Relaxed structures from a DFT study of Ni(CH2CHCH) adsorbed on Ni/Si-terminated NiSi(111)

They can include metastable forms and reference structures, such as a clean host or a free molecule. Learned potentials proposed many of the starting structures, and made any amorphous part.

A slab (C3H4Ni43Si48), relaxed in rev-vdW-DF2 with the first 51 atoms held:
98
Lattice="12.2077 0 0 -3.6401 9.4845 0 0 0 25" pbc="T T F"
Si 10.925 0.632 6
Si 5.643 3.794 6
Si 0.36 6.955 6
Ni 10.224 2.833 6.214
Ni 4.942 5.995 6.214
Ni -0.341 9.156 6.214
Si 5.426 0.475 6.349
Si 0.144 3.637 6.349
Si 7.069 6.798 6.349
Si 1.746 1.488 6.425
Si 8.671 4.65 6.425
Si 3.389 7.811 6.425
Ni 3.874 2.291 6.56
Ni -1.409 5.453 6.56
Ni 5.516 8.614 6.56
Si 8.455 1.331 6.774
Si 3.172 4.492 6.774
Si -2.11 7.654 6.774
Ni 6.365 2.25 7.511
Ni 1.083 5.412 7.511
Ni 8.008 8.573 7.511
Ni -0.119 1.743 7.78
Ni 6.806 4.905 7.78
Ni 1.523 8.066 7.78
Si 9.998 2.662 8.517
Si 4.716 5.824 8.517
Si -0.567 8.985 8.517
Ni 2.372 1.702 8.731
Ni 9.297 4.863 8.731
Ni 4.015 8.025 8.731
Si 6.102 0.357 8.942
Si 4.499 2.505 8.866
Si 0.82 3.518 8.942
Si -0.783 5.667 8.866
Si 7.745 6.68 8.942
Si 6.142 8.828 8.866
Ni 8.229 1.16 9.077
Ni 2.947 4.321 9.077
Ni -2.336 7.483 9.077
Si 0.603 0.2 9.291
Si 7.528 3.361 9.291
Si 2.246 6.522 9.291
Ni 10.721 1.119 10.028
Ni 5.438 4.28 10.028
Ni 0.156 7.441 10.028
Ni 4.236 0.612 10.296
Ni -1.046 3.773 10.296
Ni 5.879 6.934 10.296
Si 2.147 1.531 11.033
Si 9.072 4.692 11.033
Si 3.789 7.854 11.033
Ni 6.727 0.552 11.215
Ni 1.449 3.733 11.232
Ni 8.357 6.877 11.242
Si 8.859 1.335 11.449
Si 3.587 4.516 11.414
Si -1.713 7.668 11.407
Si 5.169 2.363 11.457
Si -0.1 5.538 11.465
Si 6.803 8.694 11.485
Ni 0.379 0.014 11.582
Ni 7.31 3.158 11.587
Ni 2.029 6.329 11.572
Si -0.296 2.233 11.753
Si 6.599 5.388 11.802
Si 1.33 8.547 11.789
Ni 4.495 6.31 12.544
Ni -0.786 9.449 12.525
Ni 9.736 3.111 12.583
Ni 3.289 2.62 12.83
Ni -1.976 5.783 12.802
Ni 4.939 8.957 12.898
Si 6.521 0.251 13.607
Si 1.285 3.423 13.638
Ni 5.663 2.511 13.679
Ni 0.464 5.661 13.693
Si 8.202 6.626 13.659
Ni 7.39 8.819 13.723
Ni -0.421 1.822 13.914
Si 2.595 6.372 13.933
Si -2.678 9.457 13.95
Si 7.768 3.136 13.979
Si 4.214 4.404 14.04
Ni 6.412 5.039 14.008
Si -1.045 7.55 14.032
Ni 1.144 8.164 13.976
Si 9.625 1.158 14.132
Si 4.178 0.888 14.232
Si -1.058 4.056 14.178
Si 5.821 7.251 14.257
Ni 9.102 4.8 14.781
C 8.6 2.121 15.425
H 7.904 1.508 16.021
C 9.277 3.229 16.195
H 10.299 3.064 16.558
H 7.472 4.319 16.728
C 8.563 4.322 16.707
H 9.054 5.004 17.407

A slab (C3H4Ni43Si48), relaxed in rev-vdW-DF2 with the first 51 atoms held:
98
Lattice="12.2077 0 0 -3.6401 9.4845 0 0 0 25" pbc="T T F"
Si 10.925 0.632 6
Si 5.643 3.794 6
Si 0.36 6.955 6
Ni 10.224 2.833 6.214
Ni 4.942 5.995 6.214
Ni -0.341 9.156 6.214
Si 5.426 0.475 6.349
Si 0.144 3.637 6.349
Si 7.069 6.798 6.349
Si 1.746 1.488 6.425
Si 8.671 4.65 6.425
Si 3.389 7.811 6.425
Ni 3.874 2.291 6.56
Ni -1.409 5.453 6.56
Ni 5.516 8.614 6.56
Si 8.455 1.331 6.774
Si 3.172 4.492 6.774
Si -2.11 7.654 6.774
Ni 6.365 2.25 7.511
Ni 1.083 5.412 7.511
Ni 8.008 8.573 7.511
Ni -0.119 1.743 7.78
Ni 6.806 4.905 7.78
Ni 1.523 8.066 7.78
Si 9.998 2.662 8.517
Si 4.716 5.824 8.517
Si -0.567 8.985 8.517
Ni 2.372 1.702 8.731
Ni 9.297 4.863 8.731
Ni 4.015 8.025 8.731
Si 6.102 0.357 8.942
Si 4.499 2.505 8.866
Si 0.82 3.518 8.942
Si -0.783 5.667 8.866
Si 7.745 6.68 8.942
Si 6.142 8.828 8.866
Ni 8.229 1.16 9.077
Ni 2.947 4.321 9.077
Ni -2.336 7.483 9.077
Si 0.603 0.2 9.291
Si 7.528 3.361 9.291
Si 2.246 6.522 9.291
Ni 10.721 1.119 10.028
Ni 5.438 4.28 10.028
Ni 0.156 7.441 10.028
Ni 4.236 0.612 10.296
Ni -1.046 3.773 10.296
Ni 5.879 6.934 10.296
Si 2.147 1.531 11.033
Si 9.072 4.692 11.033
Si 3.789 7.854 11.033
Ni 6.731 0.571 11.209
Ni 1.441 3.718 11.247
Ni 8.365 6.886 11.202
Si 8.854 1.357 11.396
Si 3.581 4.5 11.419
Si -0.092 5.53 11.443
Si -1.707 7.695 11.42
Si 6.812 8.7 11.449
Si 5.195 2.37 11.512
Ni 0.39 0.015 11.605
Ni 7.328 3.191 11.618
Ni 2.034 6.334 11.579
Si -0.314 2.231 11.794
Si 6.596 5.39 11.797
Si 1.335 8.562 11.774
Ni 9.789 3.12 12.513
Ni 4.481 6.3 12.545
Ni -0.825 9.461 12.619
Ni -1.967 5.783 12.743
Ni 4.914 8.953 12.807
Ni 3.292 2.617 12.856
Si 8.134 6.691 13.549
Si 6.569 0.313 13.608
Ni 5.775 2.555 13.745
Si 1.22 3.407 13.659
Ni 0.446 5.624 13.683
Ni 7.303 8.897 13.665
Ni 1.218 8.18 13.948
Si 9.445 1.266 14.016
Ni -0.539 1.877 13.98
Si 4.228 4.394 14.028
Ni 6.407 5.076 14
Si 2.574 6.312 13.957
Si -0.932 7.465 13.973
Si 0.864 0.022 14.084
Si 7.952 3.294 14.109
Si 4.236 0.92 14.225
Si 5.791 7.287 14.232
Si -1.225 4.12 14.33
Ni 9.043 5.17 14.931
C -2.068 8.164 15.344
C 9.244 7.155 16.012
H -1.398 8.675 16.063
H 8.202 7.445 16.194
C 9.729 6.037 16.696
H -1.404 5.885 16.816
H 9.087 5.534 17.426

A slab (C3H4Ni43Si48), relaxed in rev-vdW-DF2 with the first 51 atoms held:
98
Lattice="12.2077 0 0 -3.6401 9.4845 0 0 0 25" pbc="T T F"
Si 10.925 0.632 6
Si 5.643 3.794 6
Si 0.36 6.955 6
Ni 10.224 2.833 6.214
Ni 4.942 5.995 6.214
Ni -0.341 9.156 6.214
Si 5.426 0.475 6.349
Si 0.144 3.637 6.349
Si 7.069 6.798 6.349
Si 1.746 1.488 6.425
Si 8.671 4.65 6.425
Si 3.389 7.811 6.425
Ni 3.874 2.291 6.56
Ni -1.409 5.453 6.56
Ni 5.516 8.614 6.56
Si 8.455 1.331 6.774
Si 3.172 4.492 6.774
Si -2.11 7.654 6.774
Ni 6.365 2.25 7.511
Ni 1.083 5.412 7.511
Ni 8.008 8.573 7.511
Ni -0.119 1.743 7.78
Ni 6.806 4.905 7.78
Ni 1.523 8.066 7.78
Si 9.998 2.662 8.517
Si 4.716 5.824 8.517
Si -0.567 8.985 8.517
Ni 2.372 1.702 8.731
Ni 9.297 4.863 8.731
Ni 4.015 8.025 8.731
Si 6.102 0.357 8.942
Si 4.499 2.505 8.866
Si 0.82 3.518 8.942
Si -0.783 5.667 8.866
Si 7.745 6.68 8.942
Si 6.142 8.828 8.866
Ni 8.229 1.16 9.077
Ni 2.947 4.321 9.077
Ni -2.336 7.483 9.077
Si 0.603 0.2 9.291
Si 7.528 3.361 9.291
Si 2.246 6.522 9.291
Ni 10.721 1.119 10.028
Ni 5.438 4.28 10.028
Ni 0.156 7.441 10.028
Ni 4.236 0.612 10.296
Ni -1.046 3.773 10.296
Ni 5.879 6.934 10.296
Si 2.147 1.531 11.033
Si 9.072 4.692 11.033
Si 3.789 7.854 11.033
Ni 6.737 0.568 11.233
Ni 8.366 6.882 11.246
Ni 1.422 3.724 11.275
Si 8.876 1.374 11.426
Si 3.571 4.495 11.414
Si -1.71 7.666 11.424
Si 5.176 2.367 11.478
Si -0.12 5.54 11.457
Si 6.817 8.698 11.46
Ni 0.381 0.011 11.574
Ni 7.314 3.171 11.583
Ni 2.03 6.331 11.568
Si -0.332 2.218 11.789
Si 6.617 5.383 11.784
Si 1.338 8.549 11.78
Ni 4.51 6.283 12.517
Ni -0.772 9.467 12.518
Ni 9.771 3.156 12.646
Ni 4.943 8.902 12.819
Ni 3.295 2.604 12.854
Ni -1.98 5.768 12.859
Si 6.577 0.279 13.623
Ni 0.495 5.654 13.632
Si 8.187 6.641 13.648
Ni 5.702 2.497 13.714
Si 1.26 3.403 13.672
Ni 7.387 8.824 13.692
Si 0.962 0.023 13.925
Si 2.616 6.33 13.922
Si 9.513 1.174 13.979
Ni -0.497 1.84 13.976
Si 7.82 3.075 13.987
Si 4.233 4.388 14.031
Ni 6.421 5.016 13.976
Si -0.999 7.572 13.993
Ni 1.199 8.162 13.971
Si 4.195 0.87 14.24
Si 5.819 7.228 14.239
Si -1.046 4.103 14.37
Ni 8.875 4.836 14.859
C -1.595 4.846 16.016
H 9.016 2.552 16.262
H -1.034 5.757 16.262
C 8.579 3.534 16.475
C 9.47 4.601 16.794
H 7.61 3.497 16.976
H 9.177 5.342 17.547

A slab (C3H4Ni43Si48), relaxed in rev-vdW-DF2 with the first 51 atoms held:
98
Lattice="12.2077 0 0 -3.6401 9.4845 0 0 0 25" pbc="T T F"
Si 10.925 0.632 6
Si 5.643 3.794 6
Si 0.36 6.955 6
Ni 10.224 2.833 6.214
Ni 4.942 5.995 6.214
Ni -0.341 9.156 6.214
Si 5.426 0.475 6.349
Si 0.144 3.637 6.349
Si 7.069 6.798 6.349
Si 1.746 1.488 6.425
Si 8.671 4.65 6.425
Si 3.389 7.811 6.425
Ni 3.874 2.291 6.56
Ni -1.409 5.453 6.56
Ni 5.516 8.614 6.56
Si 8.455 1.331 6.774
Si 3.172 4.492 6.774
Si -2.11 7.654 6.774
Ni 6.365 2.25 7.511
Ni 1.083 5.412 7.511
Ni 8.008 8.573 7.511
Ni -0.119 1.743 7.78
Ni 6.806 4.905 7.78
Ni 1.523 8.066 7.78
Si 9.998 2.662 8.517
Si 4.716 5.824 8.517
Si -0.567 8.985 8.517
Ni 2.372 1.702 8.731
Ni 9.297 4.863 8.731
Ni 4.015 8.025 8.731
Si 6.102 0.357 8.942
Si 4.499 2.505 8.866
Si 0.82 3.518 8.942
Si -0.783 5.667 8.866
Si 7.745 6.68 8.942
Si 6.142 8.828 8.866
Ni 8.229 1.16 9.077
Ni 2.947 4.321 9.077
Ni -2.336 7.483 9.077
Si 0.603 0.2 9.291
Si 7.528 3.361 9.291
Si 2.246 6.522 9.291
Ni 10.721 1.119 10.028
Ni 5.438 4.28 10.028
Ni 0.156 7.441 10.028
Ni 4.236 0.612 10.296
Ni -1.046 3.773 10.296
Ni 5.879 6.934 10.296
Si 2.147 1.531 11.033
Si 9.072 4.692 11.033
Si 3.789 7.854 11.033
Ni 8.376 6.885 11.227
Ni 6.709 0.561 11.266
Ni 1.433 3.721 11.262
Si 8.856 1.327 11.411
Si 3.572 4.506 11.402
Si -1.697 7.689 11.427
Si 5.181 2.379 11.457
Si -0.108 5.541 11.456
Si 6.823 8.69 11.486
Ni 0.397 0.006 11.597
Ni 7.311 3.167 11.583
Ni 2.026 6.337 11.572
Si -0.317 2.217 11.797
Si 6.622 5.389 11.782
Si 1.312 8.547 11.768
Ni 9.772 3.113 12.529
Ni 4.512 6.302 12.515
Ni -0.805 9.467 12.643
Ni 3.319 2.6 12.809
Ni -1.983 5.729 12.817
Ni 4.933 8.916 12.855
Si 8.227 6.608 13.62
Si 6.535 0.245 13.664
Ni 5.743 2.488 13.687
Si 1.281 3.473 13.689
Ni 0.459 5.645 13.691
Ni 7.352 8.816 13.722
Si 7.878 3.154 13.939
Si 4.297 4.398 13.94
Si 2.601 6.299 13.925
Ni 1.16 8.134 13.926
Si 9.499 1.21 14.031
Ni -0.535 1.844 13.981
Ni 6.487 5.003 13.974
Si -1.058 7.481 13.98
Si -2.736 9.403 14.04
Si -1.098 4.054 14.224
Si 5.841 7.195 14.245
Si 4.201 0.943 14.37
Ni 1.952 1.709 14.874
C 3.369 0.733 16.042
H 3.331 3.572 16.065
C 2.468 3.013 16.435
H -0.36 9.17 16.359
C 2.613 1.655 16.804
H 1.709 3.617 16.935
H 1.965 1.247 17.589

A slab (C3H4Ni43Si48), relaxed in rev-vdW-DF2 with the first 51 atoms held:
98
Lattice="12.2077 0 0 -3.6401 9.4845 0 0 0 25" pbc="T T F"
Si 10.925 0.632 6
Si 5.643 3.794 6
Si 0.36 6.955 6
Ni 10.224 2.833 6.214
Ni 4.942 5.995 6.214
Ni -0.341 9.156 6.214
Si 5.426 0.475 6.349
Si 0.144 3.637 6.349
Si 7.069 6.798 6.349
Si 1.746 1.488 6.425
Si 8.671 4.65 6.425
Si 3.389 7.811 6.425
Ni 3.874 2.291 6.56
Ni -1.409 5.453 6.56
Ni 5.516 8.614 6.56
Si 8.455 1.331 6.774
Si 3.172 4.492 6.774
Si -2.11 7.654 6.774
Ni 6.365 2.25 7.511
Ni 1.083 5.412 7.511
Ni 8.008 8.573 7.511
Ni -0.119 1.743 7.78
Ni 6.806 4.905 7.78
Ni 1.523 8.066 7.78
Si 9.998 2.662 8.517
Si 4.716 5.824 8.517
Si -0.567 8.985 8.517
Ni 2.372 1.702 8.731
Ni 9.297 4.863 8.731
Ni 4.015 8.025 8.731
Si 6.102 0.357 8.942
Si 4.499 2.505 8.866
Si 0.82 3.518 8.942
Si -0.783 5.667 8.866
Si 7.745 6.68 8.942
Si 6.142 8.828 8.866
Ni 8.229 1.16 9.077
Ni 2.947 4.321 9.077
Ni -2.336 7.483 9.077
Si 0.603 0.2 9.291
Si 7.528 3.361 9.291
Si 2.246 6.522 9.291
Ni 10.721 1.119 10.028
Ni 5.438 4.28 10.028
Ni 0.156 7.441 10.028
Ni 4.236 0.612 10.296
Ni -1.046 3.773 10.296
Ni 5.879 6.934 10.296
Si 2.147 1.531 11.033
Si 9.072 4.692 11.033
Si 3.789 7.854 11.033
Ni 6.735 0.563 11.203
Ni 1.453 3.73 11.247
Ni 8.353 6.889 11.271
Si 8.861 1.349 11.414
Si 3.586 4.535 11.44
Si -1.711 7.656 11.41
Si 5.176 2.373 11.467
Si -0.084 5.531 11.474
Si 6.815 8.706 11.457
Ni 0.387 0.009 11.574
Ni 7.304 3.176 11.576
Ni 2.051 6.348 11.596
Si -0.313 2.226 11.783
Si 6.589 5.389 11.766
Si 1.345 8.55 11.771
Ni 9.781 3.131 12.533
Ni -0.775 9.442 12.507
Ni 4.45 6.307 12.663
Ni 3.299 2.568 12.821
Ni -1.961 5.76 12.849
Ni 4.948 8.941 12.814
Si 6.574 0.388 13.588
Si 1.288 3.399 13.633
Ni 5.712 2.514 13.721
Ni 0.461 5.638 13.723
Si 8.192 6.535 13.664
Ni 7.421 8.8 13.664
Si 0.989 0.004 13.917
Si 7.872 3.144 13.936
Ni 6.453 4.969 13.916
Ni 1.193 8.139 13.932
Si 9.539 1.217 14.046
Ni -0.463 1.82 13.969
Si 4.232 4.338 13.988
Si -1.003 7.538 14.026
Si 4.184 0.867 14.234
Si -1.074 4.03 14.224
Si 5.851 7.265 14.248
Si 2.542 5.992 14.463
Ni 3.674 8.073 14.707
C 2.719 6.914 16.109
C 5.257 7.149 16.203
H 5.43 6.06 16.289
H 1.775 7.23 16.57
C 3.879 7.501 16.63
H 6.023 7.704 16.761
H 3.786 8.227 17.445

A slab (C3H4Ni43Si48), relaxed in rev-vdW-DF2 with the first 51 atoms held:
98
Lattice="12.2077 0 0 -3.6401 9.4845 0 0 0 25" pbc="T T F"
Si 10.925 0.632 6
Si 5.643 3.794 6
Si 0.36 6.955 6
Ni 10.224 2.833 6.214
Ni 4.942 5.995 6.214
Ni -0.341 9.156 6.214
Si 5.426 0.475 6.349
Si 0.144 3.637 6.349
Si 7.069 6.798 6.349
Si 1.746 1.488 6.425
Si 8.671 4.65 6.425
Si 3.389 7.811 6.425
Ni 3.874 2.291 6.56
Ni -1.409 5.453 6.56
Ni 5.516 8.614 6.56
Si 8.455 1.331 6.774
Si 3.172 4.492 6.774
Si -2.11 7.654 6.774
Ni 6.365 2.25 7.511
Ni 1.083 5.412 7.511
Ni 8.008 8.573 7.511
Ni -0.119 1.743 7.78
Ni 6.806 4.905 7.78
Ni 1.523 8.066 7.78
Si 9.998 2.662 8.517
Si 4.716 5.824 8.517
Si -0.567 8.985 8.517
Ni 2.372 1.702 8.731
Ni 9.297 4.863 8.731
Ni 4.015 8.025 8.731
Si 6.102 0.357 8.942
Si 4.499 2.505 8.866
Si 0.82 3.518 8.942
Si -0.783 5.667 8.866
Si 7.745 6.68 8.942
Si 6.142 8.828 8.866
Ni 8.229 1.16 9.077
Ni 2.947 4.321 9.077
Ni -2.336 7.483 9.077
Si 0.603 0.2 9.291
Si 7.528 3.361 9.291
Si 2.246 6.522 9.291
Ni 10.721 1.119 10.028
Ni 5.438 4.28 10.028
Ni 0.156 7.441 10.028
Ni 4.236 0.612 10.296
Ni -1.046 3.773 10.296
Ni 5.879 6.934 10.296
Si 2.147 1.531 11.033
Si 9.072 4.692 11.033
Si 3.789 7.854 11.033
Ni 6.738 0.567 11.211
Ni 8.367 6.889 11.21
Ni 1.418 3.728 11.285
Si 8.874 1.393 11.434
Si 3.575 4.488 11.412
Si -0.104 5.551 11.406
Si -1.707 7.684 11.419
Ni 0.382 0.003 11.544
Si 5.182 2.365 11.497
Si 6.813 8.7 11.483
Ni 7.314 3.182 11.601
Ni 2.05 6.335 11.565
Si -0.355 2.214 11.791
Si 6.619 5.395 11.782
Si 1.331 8.557 11.778
Ni 4.513 6.29 12.523
Ni 9.722 3.185 12.683
Ni -0.844 9.403 12.698
Ni -1.95 5.798 12.765
Ni 4.931 8.931 12.838
Ni 3.286 2.588 12.851
Si 6.555 0.309 13.596
Ni 0.538 5.642 13.575
Si 8.207 6.733 13.593
Ni 5.684 2.529 13.744
Si 1.251 3.378 13.664
Ni 7.373 8.9 13.724
Si 0.888 0.276 13.856
Si 2.63 6.361 13.938
Si 9.459 1.221 14.021
Ni -0.59 1.948 13.981
Si 4.222 4.403 14.009
Ni 6.414 5.061 13.973
Ni 1.194 8.16 13.951
Si 7.79 3.145 14.073
Si 5.832 7.262 14.242
Si -0.965 7.353 14.17
Si 4.214 0.874 14.287
Si -1.048 4.213 14.335
Ni 8.901 4.949 14.734
C -1.755 4.596 16.019
C -1.59 7.203 15.997
H -2.327 7.995 16.203
C -2.153 5.868 16.425
H -0.712 7.428 16.635
H 10.158 3.76 16.668
H 9.463 5.921 17.349
